Relaxed structures: P21/m MoTe2(001) on I4/mcm Mo5Si3(110)

6 cells of MoTe2(001) on 4 of Mo5Si3(110), with [010] along [1-1-1]; the film is strained by +3.9% and −3.4% in the plane and −0.4% along its normal. The learned potential PET-MAD placed the film on the substrate, for up to three pairs of terminations. DFT then relaxed up to 6 Å on each side of the interface, with the rest of the substrate held and the rest of the film rigid, and the same atoms of each slab alone.

The interface (104 Mo, 48 Si and 48 Te atoms), relaxed in r2SCAN+rVV10:
200
Lattice="-2.446 6.8119 0 -17.1219 -6.8119 0 0 0 40.32" pbc="T T F"
Si -18.35 0.002 7.327
Si -15.903 0.004 7.32
Si -13.458 0.002 7.327
Si -11.011 0.004 7.32
Si -8.566 0.002 7.327
Si -6.119 0.005 7.32
Si -3.674 0.002 7.327
Si -1.227 0.004 7.32
Si -17.121 -3.405 8.342
Si -12.229 -3.405 8.342
Si -9.783 3.407 8.342
Si -4.891 3.407 8.342
Mo -14.674 -4.747 8.355
Mo -14.678 -2.057 8.354
Mo -9.786 -2.057 8.354
Mo -12.228 2.065 8.355
Mo -7.336 2.065 8.355
Mo -2.444 2.065 8.355
Mo -7.34 4.755 8.354
Mo -2.448 4.755 8.354
Mo -17.125 -5.776 9.332
Mo -17.121 -1.035 9.333
Mo -12.229 -1.035 9.333
Mo -7.337 -1.035 9.333
Mo -14.679 1.036 9.332
Mo -9.787 1.036 9.332
Mo -4.895 1.036 9.332
Mo -4.891 5.777 9.333
Si -14.68 -5.704 10.714
Mo -15.903 -3.405 10.728
Mo -13.453 -3.407 10.728
Mo -11.011 -3.405 10.728
Si -14.674 -1.106 10.715
Si -9.782 -1.106 10.715
Si -4.89 -1.106 10.715
Si -12.234 1.108 10.714
Si -7.342 1.108 10.714
Si -2.45 1.108 10.714
Mo -11.007 3.405 10.728
Mo -8.566 3.407 10.728
Mo -6.115 3.405 10.728
Mo -3.674 3.407 10.728
Mo -1.223 3.405 10.728
Si -2.444 5.706 10.715
Mo -17.122 -5.809 12.08
Mo -17.121 -1.002 12.079
Mo -12.229 -1.002 12.079
Mo -7.337 -1.002 12.079
Mo -14.676 1.003 12.08
Mo -9.784 1.003 12.08
Mo -4.892 1.003 12.08
Mo -4.891 5.81 12.079
Si -17.122 -3.406 12.988
Si -12.23 -3.406 12.988
Si -9.784 3.406 12.988
Si -4.892 3.406 12.988
Mo -14.676 -4.764 13.113
Mo -14.676 -2.048 13.113
Mo -9.784 -2.048 13.113
Mo -12.23 2.048 13.113
Mo -7.338 2.048 13.113
Mo -2.446 2.048 13.113
Mo -7.338 4.764 13.113
Mo -2.446 4.764 13.113
Si -18.345 0 14.115
Si -15.899 0 14.115
Si -13.453 0 14.115
Si -11.007 0 14.115
Si -8.561 0 14.115
Si -6.115 0 14.115
Si -3.669 0 14.115
Si -1.223 0 14.115
Mo -17.121 -4.786 15.105
Mo -12.215 -4.771 15.14
Mo -17.133 -2.044 15.133
Mo -12.235 -2.018 15.138
Mo -7.375 -2.041 15.133
Mo -9.785 2.034 15.132
Mo -4.873 2.037 15.13
Mo -4.902 4.771 15.115
Si -14.664 -3.403 15.2
Si -9.775 -3.403 15.233
Si -7.35 3.41 15.208
Si -2.47 3.398 15.228
Mo -14.681 -5.811 16.202
Mo -14.669 -0.994 16.211
Mo -9.778 -0.968 16.215
Mo -4.88 -1.006 16.171
Mo -12.24 0.998 16.204
Mo -7.362 1.018 16.165
Mo -2.457 0.979 16.196
Mo -2.431 5.798 16.19
Mo -15.897 -3.414 17.446
Si -17.115 -5.714 17.495
Mo -13.465 -3.403 17.465
Mo -10.997 -3.381 17.474
Mo -8.579 -3.379 17.54
Si -17.153 -1.139 17.491
Si -7.292 -1.085 17.498
Si -14.636 1.136 17.532
Si -4.932 1.109 17.502
Mo -8.559 3.443 17.473
Mo -6.128 3.388 17.463
Mo -3.66 3.393 17.545
Mo -1.253 3.358 17.484
Si -4.889 5.661 17.506
Si -12.242 -1.112 17.609
Si -9.804 1.2 17.555
Mo -14.679 -5.809 18.805
Mo -14.662 -1.029 18.808
Mo -9.792 -0.977 18.784
Mo -2.46 1.003 18.83
Mo -4.868 -0.991 18.865
Mo -7.397 1.027 18.856
Mo -12.229 1.088 18.91
Mo -2.436 5.727 18.863
Mo -12.316 -4.549 19.717
Mo -17.115 -2.217 19.668
Si -7.348 3.44 19.723
Mo -17.067 -4.826 19.801
Si -14.719 -3.415 19.803
Mo -7.385 -2.121 19.768
Mo -4.867 2.144 19.768
Mo -4.95 4.694 19.838
Si -9.863 -3.301 19.852
Mo -12.368 -2.065 19.999
Mo -9.72 2.129 19.971
Si -2.369 3.324 19.976
Te -1.043 -0.299 21.485
Te -4.419 -0.044 21.514
Te -7.885 0.275 21.499
Te -11.535 0.571 21.569
Te -17.082 -1.12 22.1
Te -14.963 1.546 22.304
Te -5.644 3.386 22.263
Te -9.184 3.741 22.304
Te -16.143 -4.642 22.404
Te -10.122 -2.818 22.452
Te -13.676 -1.955 22.652
Te -2.326 3.017 22.677
Mo -6.081 0.874 23.538
Mo -9.55 1.273 23.53
Mo -4.818 -1.646 23.711
Mo -8.278 -1.266 23.729
Mo -2.879 0.487 23.681
Mo -11.398 -0.931 23.849
Mo -12.69 1.636 23.779
Mo -4.032 4.822 23.831
Mo -14.246 -4.268 24.12
Mo -17.288 -2.811 24.124
Mo -15.496 -0.351 24.1
Mo -18.42 0 24.089
Te -7.638 2.64 25.089
Te -4.326 2.253 25.241
Te -10.931 3.068 25.245
Te -11.861 -3.357 25.355
Te -0.804 1.52 25.367
Te -6.442 -0.74 25.629
Te -13.169 -0.011 25.744
Te -3.155 -1.177 25.798
Te -9.724 -0.247 25.766
Te -2.065 4.903 25.794
Te -15.403 -2.525 25.933
Te -16.859 0.776 26.129
Te -13.282 -1.623 29.062
Te -7.574 0.648 29.062
Te -14.505 1.783 29.062
Te -1.867 2.918 29.062
Te -8.797 4.054 29.062
Te -3.09 6.324 29.062
Te -15.554 -4.481 29.651
Te -9.847 -2.21 29.651
Te -16.777 -1.075 29.651
Te -4.139 0.061 29.651
Te -11.07 1.196 29.651
Te -5.362 3.467 29.651
Mo -12.108 -3.131 31.004
Mo -6.4 -0.86 31.004
Mo -13.331 0.275 31.004
Mo -0.693 1.41 31.004
Mo -7.623 2.546 31.004
Mo -1.916 4.816 31.004
Mo -14.762 -2.285 31.21
Mo -9.054 -0.014 31.21
Mo -15.985 1.121 31.21
Mo -3.347 2.257 31.21
Mo -10.277 3.392 31.21
Mo -4.57 5.663 31.21
Te -17.026 -3.21 32.596
Te -11.319 -0.939 32.596
Te -18.249 0.196 32.596
Te -5.612 1.332 32.596
Te -12.542 2.467 32.596
Te -6.835 4.738 32.596
Te -13.584 -3.788 33.155
Te -7.877 -1.517 33.155
Te -14.807 -0.382 33.155
Te -2.17 0.754 33.155
Te -9.1 1.889 33.155
Te -3.393 4.16 33.155

The strained slab of P21/m MoTe2(001) alone (24 Mo and 48 Te atoms), relaxed in r2SCAN+rVV10:
72
Lattice="-2.446 6.8119 0 -17.1219 -6.8119 0 0 0 25.6" pbc="T T F"
Te -11.162 0.911 7.014
Te -16.902 -1.165 7.113
Te -4.366 -0.068 7.097
Te -7.76 0.456 7.066
Te -14.698 1.472 7.094
Te -3.274 6.317 7.343
Te -15.831 -4.597 7.522
Te -9.938 -2.516 7.57
Te -8.994 3.804 7.628
Te -13.413 -1.965 7.716
Te -2.231 2.777 7.696
Te -5.531 3.32 7.7
Mo -12.775 1.808 8.939
Mo -6.003 0.855 9.048
Mo -9.38 1.345 9.009
Mo -13.71 -4.416 9.136
Mo -15.263 -0.278 9.123
Mo -2.712 0.361 9.126
Mo -17.386 -2.773 9.156
Mo -4.618 -1.711 9.242
Mo -8 -1.203 9.207
Mo -11.298 -0.725 9.153
Mo -18.291 -0.091 9.165
Mo -3.654 4.644 9.353
Te -11.76 -3.14 10.593
Te -0.58 1.583 10.569
Te -7.458 2.65 10.621
Te -10.897 3.138 10.568
Te -4.069 2.148 10.705
Te -15.276 -2.592 10.77
Te -13.158 0.138 10.939
Te -18.843 -1.847 11.177
Te -6.229 -0.802 11.168
Te -9.638 -0.297 11.167
Te -16.664 0.79 11.177
Te -5.305 5.515 11.255
Te -13.372 -1.688 14.306
Te -7.664 0.583 14.306
Te -14.595 1.718 14.306
Te -1.957 2.853 14.306
Te -8.887 3.989 14.306
Te -3.18 6.259 14.306
Te -15.644 -4.545 14.895
Te -9.937 -2.275 14.895
Te -16.867 -1.14 14.895
Te -4.229 -0.004 14.895
Te -11.16 1.131 14.895
Te -5.452 3.402 14.895
Mo -12.198 -3.196 16.247
Mo -6.49 -0.925 16.247
Mo -13.421 0.21 16.247
Mo -0.783 1.346 16.247
Mo -7.713 2.481 16.247
Mo -2.006 4.752 16.247
Mo -14.852 -2.349 16.453
Mo -9.144 -0.079 16.453
Mo -16.075 1.057 16.453
Mo -3.437 2.192 16.453
Mo -10.367 3.327 16.453
Mo -4.66 5.598 16.453
Te -17.116 -3.275 17.84
Te -11.409 -1.004 17.84
Te -18.339 0.131 17.84
Te -5.702 1.267 17.84
Te -12.632 2.402 17.84
Te -6.925 4.673 17.84
Te -13.674 -3.852 18.398
Te -7.967 -1.582 18.398
Te -14.897 -0.446 18.398
Te -2.26 0.689 18.398
Te -9.19 1.824 18.398
Te -3.483 4.095 18.398

The interface (104 Mo, 48 Si and 48 Te atoms), relaxed in r2SCAN+rVV10:
200
Lattice="-2.446 6.8119 0 -17.1219 -6.8119 0 0 0 40.32" pbc="T T F"
Si -18.35 0.002 7.339
Si -15.903 0.004 7.331
Si -13.458 0.002 7.339
Si -11.011 0.004 7.331
Si -8.566 0.002 7.339
Si -6.119 0.005 7.331
Si -3.674 0.002 7.339
Si -1.227 0.004 7.331
Mo -14.674 -4.747 8.367
Si -17.121 -3.405 8.353
Si -12.229 -3.405 8.353
Mo -14.678 -2.057 8.366
Mo -9.786 -2.057 8.366
Mo -12.228 2.065 8.367
Mo -7.336 2.065 8.367
Mo -2.444 2.065 8.367
Si -9.783 3.407 8.353
Si -4.891 3.407 8.353
Mo -7.34 4.755 8.366
Mo -2.448 4.755 8.366
Mo -17.125 -5.776 9.344
Mo -17.121 -1.035 9.345
Mo -12.229 -1.035 9.345
Mo -7.337 -1.035 9.345
Mo -14.679 1.036 9.344
Mo -9.787 1.036 9.344
Mo -4.895 1.036 9.344
Mo -4.891 5.777 9.345
Si -14.68 -5.704 10.726
Mo -15.903 -3.405 10.74
Mo -13.453 -3.407 10.74
Mo -11.011 -3.405 10.74
Si -14.674 -1.106 10.726
Si -9.782 -1.106 10.726
Si -4.89 -1.106 10.726
Si -12.234 1.108 10.726
Si -7.342 1.108 10.726
Si -2.45 1.108 10.726
Mo -11.007 3.405 10.74
Mo -8.566 3.407 10.74
Mo -6.115 3.405 10.74
Mo -3.674 3.407 10.74
Mo -1.223 3.405 10.74
Si -2.444 5.706 10.726
Mo -17.122 -5.809 12.092
Mo -17.121 -1.002 12.091
Mo -12.229 -1.002 12.091
Mo -7.337 -1.002 12.091
Mo -14.676 1.003 12.092
Mo -9.784 1.003 12.092
Mo -4.892 1.003 12.092
Mo -4.891 5.81 12.091
Si -17.122 -3.406 12.999
Si -12.23 -3.406 12.999
Si -9.784 3.406 12.999
Si -4.892 3.406 12.999
Mo -14.676 -4.764 13.124
Mo -14.676 -2.048 13.124
Mo -9.784 -2.048 13.124
Mo -12.23 2.048 13.124
Mo -7.338 2.048 13.124
Mo -2.446 2.048 13.124
Mo -7.338 4.764 13.124
Mo -2.446 4.764 13.124
Si -18.345 0 14.127
Si -15.899 0 14.127
Si -13.453 0 14.127
Si -11.007 0 14.127
Si -8.561 0 14.127
Si -6.115 0 14.127
Si -3.669 0 14.127
Si -1.223 0 14.127
Mo -12.221 -4.767 15.142
Mo -12.232 -2.028 15.116
Mo -7.357 -2.038 15.142
Mo -9.773 2.042 15.125
Mo -4.856 2.04 15.144
Mo -4.891 4.776 15.146
Mo -17.119 -4.793 15.153
Si -14.694 -3.412 15.212
Si -9.763 -3.399 15.238
Mo -17.138 -2.041 15.152
Si -7.325 3.4 15.22
Si -2.453 3.4 15.246
Mo -14.685 -5.824 16.225
Mo -14.674 -1.005 16.212
Mo -9.774 -0.982 16.2
Mo -4.867 -1.021 16.18
Mo -12.248 1.012 16.196
Mo -7.349 1.001 16.184
Mo -2.454 0.962 16.23
Mo -2.438 5.811 16.213
Mo -15.89 -3.413 17.48
Mo -13.458 -3.401 17.454
Mo -10.979 -3.359 17.497
Si -12.238 -1.101 17.5
Si -7.301 -1.115 17.515
Si -14.652 1.135 17.496
Si -9.784 1.14 17.507
Si -4.941 1.079 17.511
Mo -8.549 3.417 17.474
Mo -6.118 3.362 17.486
Mo -3.654 3.374 17.55
Mo -1.234 3.375 17.491
Si -17.11 -5.71 17.628
Mo -8.573 -3.398 17.552
Si -17.168 -1.144 17.551
Si -4.871 5.605 17.575
Mo -14.691 -5.786 18.816
Mo -14.675 -1.006 18.817
Mo -9.777 -1.01 18.849
Mo -2.44 0.973 18.794
Mo -4.833 -1.04 18.87
Mo -7.363 0.98 18.883
Mo -12.251 1.086 18.863
Mo -2.455 5.717 18.933
Mo -12.232 -4.605 19.672
Mo -17.031 -2.266 19.747
Si -7.331 3.357 19.738
Si -14.627 -3.403 19.813
Mo -7.372 -2.146 19.785
Mo -12.286 -1.985 19.807
Mo -9.741 2.118 19.821
Mo -4.848 2.103 19.785
Si -2.385 3.298 19.86
Mo -16.994 -4.73 20.012
Si -9.859 -3.333 19.998
Mo -4.957 4.665 19.996
Te -11.126 0.251 21.419
Te -4.326 -0.305 21.516
Te -7.782 0.01 21.551
Te -3.126 6.199 21.602
Te -14.679 1.116 22.104
Te -16.813 -1.562 22.347
Te -5.484 3.019 22.331
Te -9.03 3.397 22.27
Te -13.197 -2.17 22.397
Te -2.078 2.779 22.455
Te -15.683 -4.878 22.655
Te -9.915 -3.083 22.712
Mo -6.136 -0.902 23.558
Mo -5.106 5.482 23.555
Mo -9.362 -0.53 23.697
Mo -3.887 1.218 23.738
Mo -7.448 1.613 23.738
Mo -10.62 1.938 23.834
Mo -1.975 5.132 23.808
Mo -0.821 0.891 23.878
Mo -12.143 -3.986 24.127
Mo -13.444 -0.06 24.125
Mo -16.272 0.387 24.118
Mo -15.054 -2.591 24.157
Te -7.034 4.133 25.11
Te -7.897 -2.29 25.255
Te -3.722 3.683 25.264
Te -17.469 -3.486 25.368
Te -11.455 -1.539 25.398
Te -5.764 0.74 25.623
Te -18.612 -0.022 25.759
Te -2.499 0.181 25.796
Te -9.095 1.112 25.824
Te -12.638 1.889 25.772
Te -13.984 -4.333 25.991
Te -15.036 -0.838 26.161
Te -17.365 -5.607 29.014
Te -11.658 -3.336 29.014
Te -18.588 -2.201 29.014
Te -5.95 -1.066 29.014
Te -12.881 0.07 29.014
Te -7.173 2.34 29.014
Te -15.101 -2.756 29.603
Te -9.393 -0.485 29.603
Te -16.324 0.65 29.603
Te -3.686 1.786 29.603
Te -10.616 2.921 29.603
Te -4.909 5.192 29.603
Mo -12.835 -1.836 30.952
Mo -7.128 0.434 30.952
Mo -14.058 1.57 30.952
Mo -1.421 2.705 30.952
Mo -8.351 3.84 30.952
Mo -2.644 6.111 30.952
Mo -15.884 -4.96 31.166
Mo -10.177 -2.69 31.166
Mo -17.107 -1.554 31.166
Mo -4.469 -0.419 31.166
Mo -11.4 0.716 31.166
Mo -5.692 2.987 31.166
Te -13.623 -4.038 32.543
Te -7.916 -1.768 32.543
Te -14.846 -0.633 32.543
Te -2.208 0.503 32.543
Te -9.139 1.638 32.543
Te -3.432 3.909 32.543
Te -17.068 -3.453 33.112
Te -11.361 -1.182 33.112
Te -18.291 -0.047 33.112
Te -5.653 1.088 33.112
Te -12.584 2.224 33.112
Te -6.876 4.494 33.112

The strained slab of P21/m MoTe2(001) alone (24 Mo and 48 Te atoms), relaxed in r2SCAN+rVV10:
72
Lattice="-2.446 6.8119 0 -17.1219 -6.8119 0 0 0 25.6" pbc="T T F"
Te -14.047 -2.348 7.295
Te -8.34 -0.077 7.296
Te -15.269 1.06 7.293
Te -2.632 2.193 7.296
Te -9.562 3.331 7.293
Te -3.855 5.602 7.293
Te -16.323 -5.207 7.876
Te -10.616 -2.937 7.875
Te -17.545 -1.802 7.875
Te -4.908 -0.666 7.876
Te -11.838 0.469 7.875
Te -6.13 2.74 7.876
Mo -12.896 -3.86 9.229
Mo -7.188 -1.59 9.229
Mo -14.118 -0.453 9.226
Mo -1.481 0.681 9.229
Mo -8.411 1.818 9.226
Mo -2.703 4.089 9.226
Mo -15.542 -2.971 9.457
Mo -9.834 -0.7 9.457
Mo -16.764 0.437 9.454
Mo -4.127 1.57 9.457
Mo -11.057 2.708 9.454
Mo -5.35 4.978 9.455
Te -17.823 -3.897 10.768
Te -12.116 -1.627 10.768
Te -19.045 -0.491 10.767
Te -6.409 0.644 10.768
Te -13.338 1.779 10.767
Te -7.631 4.05 10.767
Te -14.395 -4.486 11.388
Te -8.687 -2.216 11.388
Te -15.616 -1.078 11.385
Te -2.98 0.055 11.388
Te -9.909 1.193 11.385
Te -4.202 3.463 11.385
Te -17.431 -5.686 14.232
Te -11.723 -3.415 14.232
Te -18.654 -2.28 14.232
Te -6.016 -1.144 14.232
Te -12.946 -0.009 14.232
Te -7.239 2.262 14.232
Te -15.166 -2.834 14.821
Te -9.459 -0.564 14.821
Te -16.389 0.572 14.821
Te -3.752 1.707 14.821
Te -10.682 2.842 14.821
Te -4.975 5.113 14.821
Mo -12.901 -1.915 16.171
Mo -7.194 0.356 16.171
Mo -14.124 1.491 16.171
Mo -1.487 2.626 16.171
Mo -8.417 3.762 16.171
Mo -2.71 6.032 16.171
Mo -15.95 -5.039 16.384
Mo -10.242 -2.768 16.384
Mo -17.173 -1.633 16.384
Mo -4.535 -0.498 16.384
Mo -11.465 0.638 16.384
Mo -5.758 2.908 16.384
Te -13.689 -4.117 17.761
Te -7.981 -1.846 17.761
Te -14.912 -0.711 17.761
Te -2.274 0.424 17.761
Te -9.204 1.56 17.761
Te -3.497 3.83 17.761
Te -17.134 -3.532 18.331
Te -11.426 -1.261 18.331
Te -18.357 -0.126 18.331
Te -5.719 1.01 18.331
Te -12.649 2.145 18.331
Te -6.942 4.416 18.331

The interface (104 Mo, 48 Si and 48 Te atoms), relaxed in r2SCAN+rVV10:
200
Lattice="-2.446 6.8119 0 -17.1219 -6.8119 0 0 0 40.32" pbc="T T F"
Si -15.903 0 7.141
Si -11.011 0 7.141
Si -6.119 0 7.141
Si -1.227 0 7.141
Si -17.112 -3.41 8.028
Si -12.22 -3.41 8.028
Si -9.774 3.402 8.028
Si -4.883 3.402 8.028
Mo -14.649 -4.761 8.09
Mo -14.7 -2.048 8.093
Mo -9.808 -2.048 8.093
Mo -12.203 2.051 8.09
Mo -7.311 2.051 8.09
Mo -2.419 2.051 8.09
Mo -7.362 4.764 8.093
Mo -2.47 4.764 8.093
Mo -17.022 -5.793 9.005
Mo -17.219 -1.023 9.01
Mo -12.327 -1.023 9.01
Mo -7.435 -1.023 9.01
Mo -14.576 1.019 9.005
Mo -9.684 1.019 9.005
Mo -4.792 1.019 9.005
Mo -4.989 5.789 9.01
Si -14.647 -5.701 10.402
Mo -18.334 -3.414 10.393
Mo -15.909 -3.397 10.397
Mo -13.442 -3.414 10.393
Mo -11.017 -3.397 10.397
Si -14.705 -1.108 10.402
Si -9.813 -1.108 10.402
Si -4.921 -1.108 10.402
Si -12.201 1.111 10.402
Si -7.309 1.111 10.402
Si -2.417 1.111 10.402
Mo -10.996 3.398 10.393
Mo -8.571 3.414 10.397
Mo -6.104 3.398 10.393
Mo -3.679 3.414 10.397
Si -2.475 5.704 10.402
Mo -17.123 -5.81 11.742
Mo -17.121 -1 11.743
Mo -12.229 -1 11.743
Mo -7.337 -1 11.743
Mo -14.677 1.002 11.742
Mo -9.785 1.002 11.742
Mo -4.893 1.002 11.742
Mo -4.891 5.812 11.743
Si -17.122 -3.406 12.659
Si -12.23 -3.406 12.659
Si -9.784 3.406 12.659
Si -4.892 3.406 12.659
Mo -14.676 -4.764 12.784
Mo -14.676 -2.048 12.784
Mo -9.784 -2.048 12.784
Mo -12.23 2.048 12.784
Mo -7.338 2.048 12.784
Mo -2.446 2.048 12.784
Mo -7.338 4.764 12.784
Mo -2.446 4.764 12.784
Si -18.345 0 13.786
Si -15.899 0 13.786
Si -13.453 0 13.786
Si -11.007 0 13.786
Si -8.561 0 13.786
Si -6.115 0 13.786
Si -3.669 0 13.786
Si -1.223 0 13.786
Mo -17.122 -4.764 14.789
Mo -12.23 -4.764 14.789
Mo -17.122 -2.048 14.789
Mo -12.23 -2.048 14.789
Mo -7.338 -2.048 14.789
Mo -9.784 2.048 14.789
Mo -4.892 2.048 14.789
Mo -4.892 4.764 14.789
Si -14.67 -3.409 14.917
Si -9.795 -3.405 14.896
Si -7.335 3.413 14.905
Si -2.453 3.405 14.907
Mo -14.673 -0.991 15.829
Mo -9.771 -1.001 15.834
Mo -12.24 1.005 15.845
Mo -2.458 1 15.849
Mo -14.7 -5.822 15.855
Mo -4.888 -0.993 15.879
Mo -7.345 1.015 15.875
Mo -2.443 5.808 15.881
Si -17.099 -5.67 17.171
Mo -15.886 -3.397 17.194
Mo -13.474 -3.44 17.205
Mo -11.002 -3.423 17.172
Mo -8.58 -3.396 17.155
Si -17.131 -1.117 17.192
Si -12.265 -1.14 17.153
Si -7.357 -1.115 17.179
Si -14.693 1.095 17.201
Si -9.767 1.144 17.178
Si -4.901 1.143 17.191
Mo -8.562 3.433 17.174
Mo -6.126 3.424 17.184
Mo -3.661 3.41 17.188
Mo -1.238 3.415 17.177
Si -4.901 5.693 17.206
Mo -14.658 -1.121 18.541
Mo -9.885 -1.014 18.488
Mo -12.185 0.996 18.509
Mo -2.368 1.051 18.543
Mo -2.47 5.816 18.517
Mo -14.709 -5.799 18.589
Mo -4.956 -0.947 18.604
Mo -7.325 1.005 18.579
Mo -12.244 -2.178 19.431
Mo -17.099 -4.688 19.451
Si -9.703 -3.383 19.464
Mo -17.199 -2.107 19.525
Mo -7.287 -1.963 19.504
Mo -9.782 2.097 19.515
Mo -4.991 2.068 19.493
Si -2.581 3.427 19.534
Si -7.362 3.456 19.477
Mo -12.145 -4.802 19.578
Si -14.699 -3.438 19.619
Mo -4.919 4.833 19.575
Si -13.343 -0.076 20.434
Si -8.785 -0.068 20.446
Si -15.917 -0.049 20.519
Si -3.592 0.145 20.47
Te -16.924 -5.891 21.944
Te -6.655 1.903 21.964
Te -11.477 -3.889 22.149
Te -18.254 -2.622 22.162
Te -5.916 -1.569 22.203
Te -10.31 2.586 22.23
Te -4.597 4.797 22.506
Te -14.835 -3.118 22.636
Te -9.167 -0.705 22.928
Te -12.619 -0.47 22.906
Te -3.375 1.197 22.862
Te -16.045 0.149 23.125
Mo -2.323 5.948 23.898
Mo -6.81 0.214 24.032
Mo -1.034 2.092 24.02
Mo -8.038 3.112 23.984
Mo -9.675 -3.242 24.067
Mo -5.353 2.674 24.149
Mo -15.552 -5.128 24.25
Mo -4.162 -1.117 24.193
Mo -10.862 1.019 24.244
Mo -12.732 -2.933 24.294
Mo -16.77 -2.215 24.345
Mo -13.913 1.331 24.4
Te -7.45 -2.19 25.442
Te -2.987 3.585 25.371
Te -1.858 -0.052 25.576
Te -10.978 -1.484 25.764
Te -14.451 -1.226 25.756
Te -8.646 1.203 25.832
Te -17.947 -0.455 26.063
Te -5.128 0.686 26.052
Te -13.341 -4.645 26.153
Te -6.527 3.942 26.173
Te -16.84 -3.986 26.31
Te -12.193 2.02 26.326
Te -13.369 -2.648 29.248
Te -7.661 -0.377 29.248
Te -14.592 0.758 29.248
Te -1.954 1.893 29.248
Te -8.884 3.029 29.248
Te -3.177 5.299 29.248
Te -15.641 -5.506 29.837
Te -9.934 -3.235 29.837
Te -16.864 -2.1 29.837
Te -4.226 -0.964 29.837
Te -11.157 0.171 29.837
Te -5.449 2.442 29.837
Mo -12.195 -4.156 31.19
Mo -6.487 -1.885 31.19
Mo -13.418 -0.75 31.19
Mo -0.78 0.385 31.19
Mo -7.71 1.521 31.19
Mo -2.003 3.791 31.19
Mo -14.848 -3.31 31.396
Mo -9.141 -1.039 31.396
Mo -16.072 0.096 31.396
Mo -3.434 1.232 31.396
Mo -10.364 2.367 31.396
Mo -4.657 4.638 31.396
Te -17.113 -4.235 32.782
Te -11.406 -1.964 32.782
Te -18.336 -0.829 32.782
Te -5.699 0.307 32.782
Te -12.629 1.442 32.782
Te -6.922 3.713 32.782
Te -13.671 -4.812 33.34
Te -7.964 -2.542 33.34
Te -14.894 -1.407 33.34
Te -2.257 -0.271 33.34
Te -9.187 0.864 33.34
Te -3.48 3.135 33.34
